Relaxed crystal structures

BaIr2Ga2 (P4/nmm), relaxed in r2SCAN:
{"group": "P4/nmm", "origin": 2, "cell": {"a": 4.397, "c": 10.403}, "sites": [["Ba", "2c", 0.25, 0.25, 0.2423], ["Ir", "2a", 0.75, 0.25, 0], ["Ir", "2c", 0.25, 0.25, 0.6229], ["Ga", "2b", 0.75, 0.25, 0.5], ["Ga", "2c", 0.25, 0.25, 0.8815]]}

CaIr2Ga2 (Fddd), relaxed in r2SCAN:
{"group": "Fddd", "origin": 2, "cell": {"a": 5.482, "b": 10.358, "c": 13.606}, "sites": [["Ca", "8a", 0.125, 0.125, 0.125], ["Ir", "16g", 0.125, 0.125, 0.5121], ["Ga", "16f", 0.125, 0.4387, 0.125]]}
